Relaxed structures from a DFT study of an adatom of Bi on free-standing monolayer 2H-MoS2

They can include metastable forms and reference structures, such as a clean host or a free molecule. Learned potentials proposed many of the starting structures, and made any amorphous part.

A slab (BiMo36S72, net moment 3 μB), relaxed in rev-vdW-DF2:
109
Lattice="19.0201 0 0 -9.5101 16.4719 0 0 0 19" pbc="T T F"
S -0.001 1.829 6.563
S 3.17 1.83 6.562
S 6.34 1.829 6.561
S 9.511 1.829 6.562
S 12.68 1.83 6.563
S 15.852 1.83 6.564
S -1.585 4.575 6.567
S 1.584 4.576 6.563
S 4.755 4.575 6.561
S 7.926 4.574 6.56
S 11.096 4.575 6.562
S 14.265 4.576 6.563
S -3.17 7.319 6.565
S -0.001 7.319 6.564
S 3.169 7.321 6.561
S 6.34 7.321 6.56
S 9.51 7.32 6.56
S 12.681 7.321 6.562
S -4.755 10.065 6.563
S -1.585 10.065 6.564
S 1.585 10.066 6.562
S 4.754 10.066 6.561
S 7.925 10.066 6.561
S 11.096 10.066 6.561
S -6.341 12.812 6.564
S -3.17 12.811 6.563
S 0.001 12.812 6.563
S 3.171 12.813 6.564
S 6.34 12.811 6.562
S 9.511 12.811 6.562
S -7.926 15.558 6.565
S -4.757 15.557 6.563
S -1.585 15.557 6.562
S 1.587 15.557 6.564
S 4.757 15.558 6.566
S 7.925 15.558 6.563
Mo -0.002 0.001 8.134
Mo 3.169 0.001 8.132
Mo 6.34 0 8.13
Mo 9.51 0 8.13
Mo 12.681 0.001 8.133
Mo 15.852 0.001 8.135
Mo -1.585 2.743 8.135
Mo 1.586 2.746 8.128
Mo 4.756 2.745 8.129
Mo 7.925 2.744 8.129
Mo 11.094 2.745 8.13
Mo 14.264 2.746 8.129
Mo 0.001 5.489 8.134
Mo 3.171 5.491 8.129
Mo 6.341 5.491 8.128
Mo 9.51 5.49 8.128
Mo 12.679 5.491 8.131
Mo 15.849 5.489 8.135
Mo -4.755 8.235 8.131
Mo -1.585 8.235 8.132
Mo 1.585 8.235 8.13
Mo 4.755 8.236 8.128
Mo 7.925 8.235 8.128
Mo 11.095 8.236 8.129
Mo -6.34 10.981 8.13
Mo -3.17 10.981 8.131
Mo 0 10.981 8.131
Mo 3.17 10.981 8.13
Mo 6.34 10.98 8.129
Mo 9.51 10.98 8.129
Mo -7.927 13.727 8.133
Mo -4.755 13.727 8.131
Mo -1.585 13.727 8.13
Mo 1.586 13.727 8.131
Mo 4.757 13.726 8.133
Mo 7.925 13.724 8.127
S -0.004 1.828 9.707
S 3.172 1.832 9.7
S 6.34 1.831 9.697
S 9.509 1.83 9.698
S 12.678 1.832 9.701
S 15.854 1.828 9.707
S -1.585 4.575 9.704
S 1.588 4.576 9.701
S 4.757 4.576 9.696
S 7.925 4.576 9.696
S 11.093 4.576 9.698
S 14.262 4.576 9.701
S -3.171 7.321 9.701
S 0.001 7.321 9.7
S 3.171 7.321 9.697
S 6.341 7.32 9.696
S 9.509 7.32 9.696
S 12.678 7.321 9.699
S -4.755 10.066 9.699
S -1.585 10.066 9.699
S 1.586 10.066 9.698
S 4.755 10.065 9.697
S 7.925 10.064 9.696
S 11.095 10.065 9.698
S -6.34 12.811 9.699
S -3.17 12.811 9.698
S 0 12.811 9.698
S 3.171 12.811 9.699
S 6.341 12.808 9.7
S 9.509 12.808 9.699
S -7.925 15.557 9.703
S -4.755 15.557 9.699
S -1.585 15.557 9.698
S 1.585 15.557 9.699
S 4.756 15.557 9.703
S 7.925 15.56 9.706
Bi 17.438 0.916 12.44

A slab (BiMo36S72, charge -1), relaxed in rev-vdW-DF2:
109
Lattice="19.0201 0 0 -9.5101 16.4719 0 0 0 19" pbc="T T F"
S 0.003 1.849 6.698
S 3.168 1.829 6.729
S 6.341 1.828 6.734
S 9.51 1.828 6.735
S 12.683 1.829 6.729
S 15.848 1.849 6.699
S -1.585 4.578 6.735
S 1.584 4.581 6.733
S 4.754 4.577 6.734
S 7.925 4.576 6.736
S 11.097 4.577 6.735
S 14.267 4.581 6.733
S -3.168 7.324 6.742
S -0.001 7.324 6.742
S 3.168 7.323 6.74
S 6.339 7.322 6.735
S 9.512 7.322 6.735
S 12.683 7.323 6.74
S -4.751 10.066 6.742
S -1.585 10.066 6.745
S 1.582 10.066 6.741
S 4.75 10.065 6.733
S 7.926 10.069 6.729
S 11.101 10.065 6.733
S -6.338 12.81 6.735
S -3.168 12.809 6.742
S -0.001 12.809 6.742
S 3.168 12.81 6.735
S 6.325 12.8 6.698
S 9.526 12.8 6.699
S -7.907 15.549 6.698
S 4.738 15.549 6.699
S -4.75 15.553 6.733
S -1.585 15.554 6.74
S 1.581 15.553 6.733
S 7.925 15.557 6.713
Mo 0.031 0.018 8.252
Mo 6.339 0 8.303
Mo 9.512 0 8.303
Mo 15.82 0.018 8.252
Mo 1.576 2.745 8.291
Mo 4.754 2.745 8.298
Mo 7.925 2.744 8.302
Mo 11.097 2.745 8.299
Mo 14.275 2.745 8.291
Mo 17.436 2.729 8.286
Mo -3.17 5.491 8.304
Mo 0.001 5.491 8.304
Mo 3.169 5.49 8.303
Mo 6.34 5.491 8.302
Mo 9.511 5.491 8.302
Mo 12.682 5.49 8.304
Mo -4.753 8.237 8.31
Mo -1.585 8.236 8.312
Mo 1.584 8.237 8.31
Mo 4.756 8.237 8.303
Mo 7.925 8.237 8.299
Mo 11.095 8.237 8.304
Mo -6.34 10.981 8.304
Mo -3.17 10.981 8.312
Mo 0 10.981 8.312
Mo 3.171 10.981 8.304
Mo 6.336 10.99 8.291
Mo 9.515 10.99 8.291
Mo -4.754 13.727 8.304
Mo -1.585 13.725 8.31
Mo 1.585 13.727 8.304
Mo 4.77 13.735 8.286
Mo 7.926 13.692 8.252
Mo 11.081 13.735 8.286
Mo -6.345 16.464 8.291
Mo 3.175 16.464 8.291
S 7.926 15.557 9.85
S -0.004 1.804 9.861
S 3.162 1.825 9.861
S 6.337 1.831 9.869
S 9.514 1.831 9.869
S 12.689 1.825 9.861
S 15.855 1.804 9.861
S -1.584 4.557 9.864
S 1.582 4.567 9.869
S 4.754 4.573 9.869
S 7.925 4.576 9.87
S 11.097 4.573 9.869
S 14.269 4.567 9.869
S -3.169 7.317 9.878
S 0 7.317 9.878
S 3.172 7.32 9.872
S 6.342 7.323 9.869
S 9.509 7.323 9.869
S 12.678 7.32 9.873
S -4.758 10.068 9.878
S -1.585 10.066 9.88
S 1.589 10.068 9.878
S 4.761 10.073 9.869
S 7.925 10.076 9.861
S 11.09 10.073 9.869
S -6.355 12.821 9.865
S -3.173 12.813 9.878
S 0.004 12.813 9.878
S 3.186 12.821 9.864
S 6.361 12.829 9.861
S 9.49 12.829 9.861
S -7.95 15.566 9.861
S -4.763 15.558 9.869
S -1.585 15.559 9.872
S 1.594 15.558 9.869
S 4.78 15.566 9.861
Bi 7.93 15.557 12.302
